Relaxed point defects in Bi4As2Se3 (P-3m1)

Each is one defect in a periodic cell, named by the atoms that it adds and removes. Nearby atoms may have rearranged, and its site needn't be the most stable one. Unless it was free, the lattice is the bulk crystal's, which may come from another functional.

One interstitial C atom (As14Bi28CSe21, charge +2), relaxed in r2SCAN+rVV10:
64
Lattice="8.3473 7.2289 0 -2.0868 10.8434 0 0 0 16.6988" pbc="T T T"
Se 2.134 10.807 0.04
Se 6.268 10.902 0.029
Se 4.092 14.398 0.044
Bi 6.318 13.078 1.745
Bi 2.09 6.033 1.834
Bi 4.01 9.675 1.752
Bi 2.209 13.37 1.754
Bi 0.064 2.374 1.877
Bi 6.273 6.077 1.894
Bi -0.052 9.589 1.876
As 0.036 4.796 3.398
As 4.199 4.852 3.415
As 2.08 8.425 3.408
As 4.195 12.04 3.38
As 6.72 8.21 3.78
As -0.415 11.75 3.776
As 6.25 16.182 3.814
C 0.012 0.012 4.487
Bi 2.137 3.61 5.339
Bi -0.002 7.22 5.376
Bi 4.185 7.244 5.391
Bi 2.141 10.814 5.371
Bi 6.307 10.909 5.377
Bi 4.148 14.468 5.353
Bi 0.014 0.018 6.855
Se 2.102 6.003 6.866
Se 4.255 9.649 6.908
Se 2.095 13.214 6.896
Se 6.251 13.304 6.908
Se 0.058 2.837 7.03
Se 5.941 5.824 7.044
Se 0.368 9.433 7.026
Se 6.254 8.423 9.646
Se 4.135 12.056 9.594
Se 4.076 4.787 9.658
Se -0.044 4.884 9.675
Se 2.109 8.401 9.658
Se -0.03 12.03 9.652
Se 6.216 15.668 9.654
Bi 2.114 10.835 11.13
Bi 6.245 10.885 11.143
Bi 4.113 14.436 11.14
Bi 2.035 3.615 11.175
Bi 4.17 7.201 11.162
Bi 8.326 7.225 11.189
Bi -0.001 7.275 11.175
As -0.046 2.423 13.134
As 2.072 6.019 13.118
As 6.249 6.018 13.139
As 4.156 9.632 13.129
As 2.07 13.254 13.13
As 6.239 13.26 13.122
As -0.004 9.654 13.156
Bi 4.147 4.828 14.709
Bi 0.009 4.859 14.703
Bi 2.116 8.42 14.701
Bi 6.267 8.39 14.687
Bi -0.049 12.1 14.686
Bi 4.178 12.052 14.67
Bi 6.312 15.703 14.676
Se 2.097 3.596 16.628
Se -0.027 7.206 16.63
Se 4.2 7.237 16.64
Se 6.26 18.065 16.632

One interstitial C atom (As14Bi28CSe21, charge +4), relaxed in r2SCAN+rVV10:
64
Lattice="8.3473 7.2289 0 -2.0868 10.8434 0 0 0 16.6988" pbc="T T T"
Se 0.021 0.042 0.031
Se 2.056 3.59 0.034
Se 4.142 7.24 0.028
Se 2.071 10.813 0.04
Se 6.245 10.861 0.045
Se 4.132 14.443 0.03
Se -0.007 7.21 0.074
Bi 4.141 9.649 1.814
Bi 6.386 13.36 1.847
Bi -0.032 2.438 1.863
Bi 2.126 6.008 1.932
Bi -0.053 9.735 1.881
Bi 2.106 13.347 1.868
Bi 6.228 6.016 1.997
As 2.097 8.422 3.517
As 6.241 8.438 3.493
As -0.002 12.08 3.499
As 6.279 15.675 3.511
As 4.21 4.802 3.554
As 0.017 4.872 3.558
As 4.149 12.048 3.568
Bi 0.039 0.214 5.237
Bi 3.997 7.426 5.328
Bi 2.241 11.029 5.323
Bi -0.052 7.115 5.424
Bi 4.269 14.378 5.407
Bi 2.151 3.686 5.537
Bi 6.307 10.802 5.479
Se 0.052 2.414 7.004
Se 2.087 6.08 6.995
Se 4.161 9.683 6.979
Se 6.286 13.173 7.003
Se 2.164 13.277 7.001
Se 6.664 5.933 7.239
Se -0.462 9.612 7.311
C 6.23 16.407 8.017
Se 4.094 4.83 9.7
Se -0.005 4.862 9.682
Se 2.135 8.431 9.691
Se 6.267 8.498 9.7
Se -0.039 12.091 9.711
Se 4.101 12.075 9.686
Se 6.218 15.684 9.746
Bi 2.063 3.676 11.247
Bi 4.256 7.292 11.216
Bi 2.072 10.844 11.205
Bi 6.257 10.965 11.175
Bi 0.023 0.21 11.308
Bi 0.231 7.2 11.312
Bi 3.908 14.398 11.311
As -0.057 2.427 13.225
As 2.075 6.039 13.206
As 6.24 6.038 13.221
As -0.021 9.661 13.191
As 4.157 9.667 13.18
As 2.061 13.269 13.209
As 6.25 13.286 13.177
Bi 6.284 15.703 14.708
Bi 4.239 4.837 14.828
Bi 0 4.908 14.787
Bi 2.137 8.526 14.757
Bi 6.22 8.467 14.778
Bi -0.064 12.071 14.819
Bi 4.218 12.092 14.761

One interstitial C atom (As14Bi28CSe21, atomic moments summing to 1.3 μB), loosely relaxed in r2SCAN+rVV10:
64
Lattice="8.3473 7.2289 0 -2.0868 10.8434 0 0 0 16.6988" pbc="T T T"
Bi 0.108 2.333 1.748
Bi 1.981 13.166 1.733
Bi -0.02 9.747 1.75
Bi 6.198 5.984 1.93
Bi 2.063 6.07 1.931
Bi 4.231 9.628 1.923
Bi 6.248 13.259 1.954
C 0.002 12.027 2.463
As 4.112 4.74 3.484
As 0.061 4.759 3.481
As 6.363 8.396 3.489
As 2.081 8.528 3.475
As 4.117 12.02 3.488
As 6.293 15.757 3.486
As -0.011 12.033 4.319
Bi 4.168 7.234 5.422
Bi -0.002 7.272 5.422
Bi 6.292 10.837 5.446
Bi 4.136 14.455 5.444
Bi 2.069 3.763 5.592
Bi 8.226 7.171 5.63
Bi 2.197 10.79 5.608
Se 6.288 13.264 6.945
Se 2.158 13.291 7.048
Se -0.022 2.463 7.078
Se 6.072 5.907 7.084
Se 2.085 6.238 7.07
Se 4.391 9.536 7.064
Se 0.01 9.579 7.054
Se -0.024 4.82 9.63
Se 6.259 8.399 9.648
Se -0.02 12.036 9.635
Se 4.16 12.033 9.64
Se 6.224 15.652 9.63
Se 4.122 4.822 9.653
Se 2.078 8.469 9.653
Bi 2.079 3.591 11.178
Bi 0.01 7.218 11.156
Bi 4.177 7.217 11.188
Bi -2.074 10.814 11.173
Bi 2.097 10.84 11.191
Bi 6.269 10.815 11.158
Bi 4.168 14.447 11.163
As -0.019 2.411 13.125
As 2.073 6.022 13.108
As 6.254 6.033 13.113
As -0.002 9.636 13.125
As 4.154 9.646 13.119
As 2.077 13.274 13.125
As 6.256 13.262 13.089
Bi 0 4.83 14.707
Bi 4.21 4.842 14.706
Bi 2.101 8.404 14.709
Bi 6.254 8.447 14.714
Bi 0.015 12.052 14.677
Bi 4.21 12.063 14.72
Bi 6.275 15.64 14.705
Se 2.086 3.663 16.619
Se -0.025 7.213 16.623
Se 4.175 7.23 16.646
Se 8.292 7.2 16.609
Se 2.141 10.821 16.598
Se 6.258 10.884 16.625
Se 4.189 14.434 16.635

One interstitial C atom (As14Bi28CSe21, charge -2), relaxed in r2SCAN+rVV10:
64
Lattice="8.3473 7.2289 0 -2.0868 10.8434 0 0 0 16.6988" pbc="T T T"
Se 2.082 3.563 0.026
Bi 2.201 13.309 1.805
Bi 2.042 6.021 1.943
Bi 6.161 5.989 1.905
Bi 4.048 9.648 1.887
Bi 6.328 13.115 1.913
Bi -0.058 2.169 1.989
Bi -0.245 9.694 1.988
C -0.899 11.497 3.288
As 6.147 15.5 3.444
As 0.111 4.706 3.539
As 4.191 4.822 3.492
As 6.072 8.406 3.461
As 1.99 8.493 3.515
As 4.249 12.017 3.465
As 0.619 12.473 3.883
Bi 8.295 7.191 5.158
Bi -0.028 7.222 5.439
Bi 6.258 10.826 5.448
Bi 4.139 7.228 5.528
Bi 4.104 14.467 5.528
Bi 2.124 10.791 5.557
Bi 2.091 3.674 5.698
Se 0.036 2.269 6.872
Se -0.1 9.719 6.852
Se 6.109 5.933 7.019
Se 6.274 13.216 6.987
Se 2.005 6.323 7.117
Se 4.417 9.566 7.07
Se 2.173 13.218 7.129
Se -0.04 4.786 9.665
Se 4.084 4.811 9.699
Se 6.233 8.392 9.693
Se 2.022 8.488 9.696
Se 4.152 12.02 9.697
Se -0.07 12.054 9.689
Se 6.203 15.649 9.672
Bi 2.048 3.611 11.247
Bi -0.043 7.216 11.205
Bi 4.137 7.229 11.228
Bi 8.324 7.224 11.234
Bi 2.045 10.849 11.244
Bi 6.231 10.817 11.217
Bi 4.128 14.45 11.225
As 6.214 5.987 13.143
As -0.009 9.633 13.136
As 4.121 9.637 13.128
As 6.238 13.229 13.149
As -0.042 2.391 13.157
As 2.045 6.022 13.167
As 2.048 13.269 13.167
Bi 6.238 8.441 14.74
Bi -0.026 12.05 14.742
Bi 6.262 15.645 14.719
Bi -0.01 4.828 14.787
Bi 4.157 4.819 14.767
Bi 2.067 8.443 14.761
Bi 4.156 12.032 14.761
Se 0.012 7.166 16.62
Se 4.136 7.211 16.635
Se 8.287 7.218 16.58
Se 6.193 10.769 16.612
Se 4.293 14.465 16.591
Se 2.02 10.869 16.659

One interstitial C atom (As14Bi28CSe21, charge -1, atomic moments summing to 0.6 μB), loosely relaxed in r2SCAN+rVV10:
64
Lattice="8.3473 7.2289 0 -2.0868 10.8434 0 0 0 16.6988" pbc="T T T"
Se 2.081 3.558 0.052
Bi 2.24 13.302 1.777
Bi 2.045 6.01 1.934
Bi 6.162 5.99 1.91
Bi 4.052 9.644 1.891
Bi 6.339 13.116 1.915
Bi -0.08 2.196 1.982
Bi -0.235 9.691 1.976
C -0.885 11.517 3.283
As 0.102 4.695 3.544
As 4.174 4.807 3.501
As 6.086 8.411 3.474
As 1.995 8.49 3.519
As 4.25 12.014 3.468
As 6.16 15.51 3.457
As 0.608 12.499 3.867
Bi 8.277 7.19 5.17
Bi -0.031 7.235 5.438
Bi 6.261 10.834 5.449
Bi 4.124 7.215 5.505
Bi 2.157 10.776 5.547
Bi 4.104 14.465 5.515
Bi 2.073 3.675 5.735
Se -0.083 9.722 6.845
Se -0.002 2.258 6.912
Se 6.134 5.949 7.01
Se 6.27 13.232 6.986
Se 2.019 6.33 7.121
Se 4.357 9.581 7.069
Se 2.164 13.209 7.13
Se -0.035 4.785 9.657
Se 4.104 4.811 9.681
Se 6.222 8.392 9.679
Se 2.02 8.479 9.699
Se -0.066 12.035 9.676
Se 4.151 12.02 9.685
Se 6.207 15.651 9.674
Bi 2.053 3.609 11.219
Bi -0.043 7.215 11.204
Bi 4.136 7.226 11.225
Bi 8.322 7.23 11.225
Bi 2.052 10.847 11.231
Bi 6.233 10.818 11.206
Bi 4.136 14.446 11.21
As 6.209 5.99 13.144
As -0.008 9.633 13.137
As 4.128 9.633 13.135
As -0.038 2.394 13.153
As 2.044 6.016 13.169
As 6.233 13.226 13.157
As 2.043 13.266 13.171
Bi 6.237 8.439 14.735
Bi -0.028 12.056 14.743
Bi 6.259 15.654 14.714
Bi -0.012 4.828 14.786
Bi 4.156 4.817 14.767
Bi 2.069 8.438 14.755
Bi 4.149 12.034 14.756
Se 0.01 7.166 16.628
Se 8.282 7.208 16.604
Se 6.201 10.769 16.635
Se 4.284 14.458 16.609
Se 4.139 7.204 16.654
Se 2.026 10.871 16.673

One interstitial C atom (As14Bi28CSe21, charge +1, atomic moments summing to 0.6 μB), loosely relaxed in r2SCAN+rVV10:
64
Lattice="8.3473 7.2289 0 -2.0868 10.8434 0 0 0 16.6988" pbc="T T T"
Bi -0.037 9.716 1.739
Bi 1.991 13.189 1.726
Bi 0.058 2.342 1.752
Bi 6.198 5.99 1.912
Bi 2.076 6.066 1.924
Bi 4.209 9.635 1.92
Bi 6.252 13.257 1.946
C -0.002 12.027 2.473
As 0.065 4.738 3.488
As 4.122 4.759 3.491
As 6.357 8.398 3.494
As 2.073 8.526 3.476
As 4.122 12.033 3.493
As 6.304 15.748 3.478
As -0.036 12.017 4.297
Bi 4.149 7.216 5.412
Bi -0.024 7.289 5.416
Bi 6.315 10.852 5.433
Bi 4.136 14.448 5.459
Bi 2.081 3.79 5.589
Bi 8.192 7.152 5.616
Bi 2.247 10.791 5.609
Se 0.026 9.583 7.029
Se 2.161 13.285 7.046
Se 6.298 13.273 6.953
Se -0.012 2.449 7.054
Se 6.054 5.921 7.09
Se 2.09 6.211 7.075
Se 4.344 9.565 7.056
Se -0.018 4.818 9.633
Se 4.131 4.816 9.648
Se 6.256 8.417 9.634
Se 2.076 8.456 9.646
Se -0.014 12.022 9.635
Se 4.156 12.039 9.64
Se 6.229 15.652 9.62
Bi 2.077 3.582 11.168
Bi 0.01 7.215 11.152
Bi 4.177 7.213 11.171
Bi -2.078 10.802 11.163
Bi 2.097 10.837 11.187
Bi 6.263 10.811 11.156
Bi 4.173 14.445 11.153
As -0.016 2.418 13.129
As 2.083 6.024 13.116
As 6.254 6.038 13.122
As -0.003 9.645 13.132
As 4.159 9.644 13.129
As 2.087 13.27 13.135
As 6.257 13.259 13.102
Bi 0.005 4.824 14.693
Bi 4.205 4.841 14.717
Bi 2.101 8.408 14.713
Bi 6.258 8.445 14.707
Bi 0.024 12.057 14.677
Bi 4.204 12.058 14.712
Bi 6.268 15.643 14.699
Se 2.086 3.665 16.637
Se -0.022 7.242 16.65
Se 8.296 7.196 16.629
Se 2.141 10.83 16.617
Se 4.177 7.233 16.666
Se 6.292 10.865 16.662
Se 4.195 14.427 16.657

One interstitial C atom (As14Bi28CSe21, charge +3, atomic moments summing to 0.6 μB), relaxed in r2SCAN+rVV10:
64
Lattice="8.3473 7.2289 0 -2.0868 10.8434 0 0 0 16.6988" pbc="T T T"
Se 2.144 10.784 0.062
Se 6.27 10.915 0.061
Se 4.086 14.392 0.067
Bi -0.004 9.573 1.829
Bi 4.033 9.67 1.77
Bi 6.299 13.108 1.771
Bi 2.193 13.356 1.777
Bi 0.058 2.435 1.85
Bi 2.081 6.031 1.863
Bi 6.228 6.056 1.86
As 0.03 4.815 3.43
As 4.19 4.842 3.436
As 2.092 8.429 3.432
As 4.189 12.034 3.424
As 6.703 8.213 3.719
As -0.374 11.781 3.706
As 6.26 16.135 3.743
C -2.056 10.846 4.256
Bi 2.124 3.618 5.363
Bi 0.012 7.234 5.389
Bi 4.194 7.234 5.428
Bi 2.151 10.812 5.403
Bi 6.303 10.928 5.41
Bi 4.13 14.448 5.382
Bi 0.021 0.019 6.634
Se 2.11 6.007 6.889
Se 4.253 9.65 6.936
Se 2.099 13.224 6.925
Se 6.258 13.303 6.925
Se 0.068 2.8 7.078
Se 5.983 5.838 7.097
Se 0.324 9.45 7.079
Se 2.104 8.403 9.644
Se 6.256 8.438 9.643
Se -0.035 12.021 9.648
Se 4.136 12.05 9.599
Se 6.217 15.67 9.641
Se 4.078 4.785 9.651
Se -0.049 4.88 9.671
Bi 4.182 7.204 11.142
Bi 2.104 10.831 11.124
Bi 6.244 10.88 11.148
Bi 4.114 14.433 11.128
Bi 2.03 3.611 11.164
Bi 8.325 7.221 11.171
Bi -0.006 7.278 11.16
As -0.041 2.419 13.145
As 2.069 6.015 13.121
As 6.244 6.022 13.148
As 4.152 9.631 13.136
As 2.068 13.254 13.132
As 6.243 13.268 13.127
As -0.013 9.649 13.171
Bi 4.18 12.059 14.65
Bi 0.008 4.846 14.687
Bi 4.149 4.83 14.696
Bi 2.107 8.422 14.694
Bi 6.261 8.389 14.701
Bi -0.045 12.095 14.694
Bi 6.299 15.705 14.692
Se 8.345 7.231 16.649
Se 2.093 3.589 16.666
Se -0.032 7.22 16.674
Se 4.206 7.228 16.673
